Relaxed structures from a DFT study of SiF2I adsorbed on Si-terminated PtSi(011) (axes b < a < c)

They can include metastable forms and reference structures, such as a clean host or a free molecule. Learned potentials proposed many of the starting structures, and made any amorphous part.

A slab (F2IPt48Si49), relaxed in rev-vdW-DF2 with the first 48 atoms held:
100
Lattice="13.2958 0 0 -5.9615 11.8844 0 0 0 25" pbc="T T F"
Si 6.135 1.099 6
Si 12.101 1.52 6
Si 1.321 4.07 6
Si 7.286 4.491 6
Si -3.494 7.041 6
Si 2.472 7.462 6
Si 4.988 10.012 6
Si -2.342 10.433 6
Pt 3.877 0.831 6.859
Pt 8.06 2.352 6.859
Pt -0.938 3.802 6.859
Pt 3.245 5.323 6.859
Pt 7.544 6.773 6.859
Pt -1.569 8.294 6.859
Pt 2.729 9.744 6.859
Pt 6.912 11.265 6.859
Pt 10.164 0.376 7.21
Pt 1.167 1.826 7.21
Pt 5.35 3.347 7.21
Pt 9.648 4.797 7.21
Pt 0.535 6.318 7.21
Pt 4.834 7.768 7.21
Pt -4.279 9.289 7.21
Pt 0.019 10.739 7.21
Si 7.906 0.108 8.069
Si 10.422 2.658 8.069
Si 3.091 3.079 8.069
Si 5.607 5.629 8.069
Si -1.723 6.051 8.069
Si 0.793 8.601 8.069
Si 6.758 9.022 8.069
Si -4.021 11.572 8.069
Si 4.608 0.151 9.099
Si 7.124 2.701 9.099
Si -0.206 3.122 9.099
Si 2.31 5.672 9.099
Si 8.275 6.093 9.099
Si -2.505 8.643 9.099
Si 3.461 9.065 9.099
Si 5.977 11.615 9.099
Pt 0.567 0.984 9.958
Pt 4.866 2.433 9.958
Pt 9.049 3.955 9.958
Pt 0.051 5.405 9.958
Pt 4.234 6.926 9.958
Pt 8.533 8.376 9.958
Pt -0.58 9.897 9.958
Pt 3.719 11.347 9.958
Pt 6.952 0.474 10.272
Pt 11.174 1.97 10.264
Pt 2.136 3.446 10.266
Pt 6.359 4.943 10.268
Pt -2.676 6.413 10.265
Pt 1.557 7.903 10.268
Pt 5.803 9.387 10.265
Pt -3.273 10.885 10.261
Si 2.841 1.303 11.123
Si 8.943 1.644 11.126
Si -1.97 4.27 11.126
Si 4.125 4.613 11.121
Si 6.506 7.246 11.12
Si -0.683 7.581 11.086
Si 1.714 10.213 11.111
Si 7.793 10.555 11.121
Si -0.44 1.236 12.293
Si 5.527 1.652 12.284
Si 8.036 4.2 12.293
Si 0.707 4.621 12.292
Si 3.212 7.18 12.281
Si 9.173 7.593 12.279
Si -1.602 10.15 12.283
Si 4.385 10.574 12.287
Pt 5.706 3.963 13.048
Pt 10.007 5.407 13.038
Pt 5.193 8.378 13.043
Pt 0.389 11.34 13.042
Pt 10.534 0.997 13.054
Pt 1.542 2.438 13.051
Pt 0.89 6.926 13.085
Pt -3.916 9.9 13.052
Pt 3.572 0.437 13.207
Pt 7.823 1.904 13.201
Pt -1.246 3.408 13.217
Pt 3.01 4.893 13.198
Pt 7.226 6.377 13.204
Pt -1.81 7.841 13.154
Pt 2.441 9.361 13.214
Pt 6.683 10.82 13.199
Si -1.017 5.705 14.135
Si 0.151 9.086 14.07
Si 1.289 0.174 14.166
Si 3.809 2.735 14.16
Si 9.765 3.149 14.182
Si 4.948 6.127 14.171
Si 7.468 8.666 14.164
Si 2.664 11.641 14.156
Si -0.402 9.302 16.332
F -1.798 10.055 16.55
F 0.69 10.159 17.129
I -0.563 7.1 17.433

A slab (F2IPt48Si49), relaxed in rev-vdW-DF2 with the first 48 atoms held:
100
Lattice="13.2958 0 0 -5.9615 11.8844 0 0 0 25" pbc="T T F"
Si 6.135 1.099 6
Si 12.101 1.52 6
Si 1.321 4.07 6
Si 7.286 4.491 6
Si -3.494 7.041 6
Si 2.472 7.462 6
Si 4.988 10.012 6
Si -2.342 10.433 6
Pt 3.877 0.831 6.859
Pt 8.06 2.352 6.859
Pt -0.938 3.802 6.859
Pt 3.245 5.323 6.859
Pt 7.544 6.773 6.859
Pt -1.569 8.294 6.859
Pt 2.729 9.744 6.859
Pt 6.912 11.265 6.859
Pt 10.164 0.376 7.21
Pt 1.167 1.826 7.21
Pt 5.35 3.347 7.21
Pt 9.648 4.797 7.21
Pt 0.535 6.318 7.21
Pt 4.834 7.768 7.21
Pt -4.279 9.289 7.21
Pt 0.019 10.739 7.21
Si 7.906 0.108 8.069
Si 10.422 2.658 8.069
Si 3.091 3.079 8.069
Si 5.607 5.629 8.069
Si -1.723 6.051 8.069
Si 0.793 8.601 8.069
Si 6.758 9.022 8.069
Si -4.021 11.572 8.069
Si 4.608 0.151 9.099
Si 7.124 2.701 9.099
Si -0.206 3.122 9.099
Si 2.31 5.672 9.099
Si 8.275 6.093 9.099
Si -2.505 8.643 9.099
Si 3.461 9.065 9.099
Si 5.977 11.615 9.099
Pt 0.567 0.984 9.958
Pt 4.866 2.433 9.958
Pt 9.049 3.955 9.958
Pt 0.051 5.405 9.958
Pt 4.234 6.926 9.958
Pt 8.533 8.376 9.958
Pt -0.58 9.897 9.958
Pt 3.719 11.347 9.958
Pt 6.95 0.475 10.265
Pt 11.173 1.972 10.268
Pt 2.138 3.444 10.266
Pt 6.368 4.932 10.265
Pt -2.679 6.415 10.264
Pt 1.542 7.914 10.256
Pt 5.805 9.388 10.271
Pt -3.269 10.884 10.265
Si 2.845 1.301 11.123
Si 8.939 1.642 11.119
Si -1.974 4.274 11.118
Si 4.131 4.606 11.102
Si 6.525 7.241 11.108
Si -0.689 7.585 11.117
Si 1.694 10.217 11.119
Si 7.796 10.557 11.125
Si -0.445 1.228 12.292
Si 5.516 1.658 12.296
Si 8.024 4.21 12.28
Si 0.699 4.622 12.28
Si 3.213 7.178 12.289
Si 9.199 7.602 12.286
Si -1.587 10.15 12.29
Si 4.378 10.567 12.285
Pt 10.522 0.994 13.046
Pt 1.529 2.437 13.037
Pt 10.01 5.405 13.04
Pt 0.895 6.928 13.041
Pt 5.204 8.371 13.037
Pt 0.392 11.357 13.049
Pt 5.703 3.959 13.092
Pt -3.91 9.908 13.053
Pt 3.566 0.436 13.209
Pt 7.822 1.924 13.195
Pt -1.252 3.405 13.201
Pt 3.01 4.871 13.178
Pt 7.255 6.388 13.207
Pt -1.8 7.847 13.196
Pt 2.419 9.354 13.202
Pt 6.676 10.817 13.2
Si 4.965 6.127 14.085
Si 1.284 0.179 14.175
Si 3.799 2.725 14.158
Si 9.764 3.155 14.165
Si -1.014 5.695 14.162
Si 7.477 8.667 14.153
Si 0.129 9.095 14.163
Si 2.66 11.653 14.156
Si 4.595 6.357 16.386
I 2.599 7.637 17.016
F 4.475 4.912 17.068
F 5.856 7.071 17.07

A slab (F2IPt48Si49), relaxed in rev-vdW-DF2 with the first 48 atoms held:
100
Lattice="13.2958 0 0 -5.9615 11.8844 0 0 0 25" pbc="T T F"
Si 6.135 1.099 6
Si 12.101 1.52 6
Si 1.321 4.07 6
Si 7.286 4.491 6
Si -3.494 7.041 6
Si 2.472 7.462 6
Si 4.988 10.012 6
Si -2.342 10.433 6
Pt 3.877 0.831 6.859
Pt 8.06 2.352 6.859
Pt -0.938 3.802 6.859
Pt 3.245 5.323 6.859
Pt 7.544 6.773 6.859
Pt -1.569 8.294 6.859
Pt 2.729 9.744 6.859
Pt 6.912 11.265 6.859
Pt 10.164 0.376 7.21
Pt 1.167 1.826 7.21
Pt 5.35 3.347 7.21
Pt 9.648 4.797 7.21
Pt 0.535 6.318 7.21
Pt 4.834 7.768 7.21
Pt -4.279 9.289 7.21
Pt 0.019 10.739 7.21
Si 7.906 0.108 8.069
Si 10.422 2.658 8.069
Si 3.091 3.079 8.069
Si 5.607 5.629 8.069
Si -1.723 6.051 8.069
Si 0.793 8.601 8.069
Si 6.758 9.022 8.069
Si -4.021 11.572 8.069
Si 4.608 0.151 9.099
Si 7.124 2.701 9.099
Si -0.206 3.122 9.099
Si 2.31 5.672 9.099
Si 8.275 6.093 9.099
Si -2.505 8.643 9.099
Si 3.461 9.065 9.099
Si 5.977 11.615 9.099
Pt 0.567 0.984 9.958
Pt 4.866 2.433 9.958
Pt 9.049 3.955 9.958
Pt 0.051 5.405 9.958
Pt 4.234 6.926 9.958
Pt 8.533 8.376 9.958
Pt -0.58 9.897 9.958
Pt 3.719 11.347 9.958
Pt 6.951 0.473 10.266
Pt 11.172 1.971 10.261
Pt 2.139 3.447 10.267
Pt 6.359 4.939 10.267
Pt -2.678 6.418 10.265
Pt 1.544 7.914 10.269
Pt 5.805 9.385 10.265
Pt -3.261 10.875 10.269
Si 2.864 1.299 11.101
Si 8.941 1.641 11.121
Si -1.975 4.275 11.123
Si 4.129 4.617 11.124
Si 6.511 7.242 11.123
Si -0.69 7.584 11.122
Si 1.693 10.216 11.119
Si 7.799 10.546 11.102
Si -0.455 1.236 12.286
Si 5.539 1.655 12.284
Si 8.04 4.206 12.294
Si 0.708 4.629 12.282
Si 3.22 7.171 12.291
Si 9.181 7.601 12.296
Si -1.604 10.15 12.281
Si 4.367 10.565 12.281
Pt 1.537 2.432 13.017
Pt 10.018 5.415 13.047
Pt 0.889 6.939 13.05
Pt 5.195 8.379 13.036
Pt 0.383 11.346 13.044
Pt 10.529 0.984 13.054
Pt 5.718 3.962 13.06
Pt -3.927 9.899 13.101
Pt 3.588 0.445 13.206
Pt 7.834 1.905 13.201
Pt -1.247 3.41 13.206
Pt 3.008 4.88 13.198
Pt 7.23 6.377 13.211
Pt -1.809 7.868 13.198
Pt 2.416 9.347 13.202
Pt 6.678 10.813 13.178
Si 1.305 0.19 14.075
Si 3.796 2.724 14.13
Si 9.77 3.15 14.166
Si -1.01 5.707 14.158
Si 4.949 6.124 14.18
Si 7.463 8.666 14.161
Si 0.135 9.098 14.17
Si 2.656 11.634 14.166
Si 0.781 0.603 16.317
F -0.641 1.323 16.475
F -5.281 11.125 17.154
I 2.451 2.033 17.43

A slab (F2IPt48Si49), relaxed in rev-vdW-DF2 with the first 48 atoms held:
100
Lattice="13.2958 0 0 -5.9615 11.8844 0 0 0 25" pbc="T T F"
Si 6.135 1.099 6
Si 12.101 1.52 6
Si 1.321 4.07 6
Si 7.286 4.491 6
Si -3.494 7.041 6
Si 2.472 7.462 6
Si 4.988 10.012 6
Si -2.342 10.433 6
Pt 3.877 0.831 6.859
Pt 8.06 2.352 6.859
Pt -0.938 3.802 6.859
Pt 3.245 5.323 6.859
Pt 7.544 6.773 6.859
Pt -1.569 8.294 6.859
Pt 2.729 9.744 6.859
Pt 6.912 11.265 6.859
Pt 10.164 0.376 7.21
Pt 1.167 1.826 7.21
Pt 5.35 3.347 7.21
Pt 9.648 4.797 7.21
Pt 0.535 6.318 7.21
Pt 4.834 7.768 7.21
Pt -4.279 9.289 7.21
Pt 0.019 10.739 7.21
Si 7.906 0.108 8.069
Si 10.422 2.658 8.069
Si 3.091 3.079 8.069
Si 5.607 5.629 8.069
Si -1.723 6.051 8.069
Si 0.793 8.601 8.069
Si 6.758 9.022 8.069
Si -4.021 11.572 8.069
Si 4.608 0.151 9.099
Si 7.124 2.701 9.099
Si -0.206 3.122 9.099
Si 2.31 5.672 9.099
Si 8.275 6.093 9.099
Si -2.505 8.643 9.099
Si 3.461 9.065 9.099
Si 5.977 11.615 9.099
Pt 0.567 0.984 9.958
Pt 4.866 2.433 9.958
Pt 9.049 3.955 9.958
Pt 0.051 5.405 9.958
Pt 4.234 6.926 9.958
Pt 8.533 8.376 9.958
Pt -0.58 9.897 9.958
Pt 3.719 11.347 9.958
Pt -2.678 6.42 10.249
Pt 6.945 0.472 10.258
Pt 11.18 1.97 10.277
Pt 2.134 3.444 10.252
Pt 6.353 4.945 10.267
Pt 1.547 7.918 10.265
Pt 5.813 9.376 10.265
Pt -3.27 10.886 10.274
Si 2.83 1.306 11.129
Si 8.939 1.632 11.088
Si -1.94 4.278 11.106
Si 4.11 4.626 11.116
Si -0.691 7.591 11.116
Si 1.691 10.221 11.122
Si 7.788 10.558 11.115
Si 6.528 7.231 11.207
Si -0.45 1.264 12.279
Si 5.496 1.655 12.285
Si 7.97 4.24 12.257
Si 0.708 4.647 12.292
Si 3.218 7.196 12.273
Si 9.16 7.615 12.291
Si -1.611 10.152 12.295
Si 4.359 10.584 12.288
Pt 1.535 2.458 13.038
Pt 5.679 3.974 13.018
Pt 10.006 5.41 12.955
Pt 0.892 6.958 13.043
Pt 5.21 8.393 13.05
Pt -3.948 9.921 13.047
Pt 0.373 11.356 13.029
Pt 10.512 1 13.098
Pt 3.552 0.439 13.212
Pt 7.809 1.903 13.154
Pt -1.223 3.435 13.227
Pt 2.999 4.905 13.201
Pt -1.82 7.854 13.184
Pt 2.417 9.361 13.204
Pt 6.649 10.883 13.18
Pt 7.256 6.387 13.486
Si 9.761 3.175 13.974
Si 1.272 0.222 14.202
Si 3.793 2.741 14.165
Si -1.001 5.725 14.167
Si 4.861 6.183 14.197
Si 7.447 8.815 14.204
Si 0.127 9.104 14.173
Si 2.638 11.642 14.169
Si 8.01 6.086 15.686
F 9.306 6.876 16.215
I 8.942 3.633 16.431
F 6.971 6.213 16.907
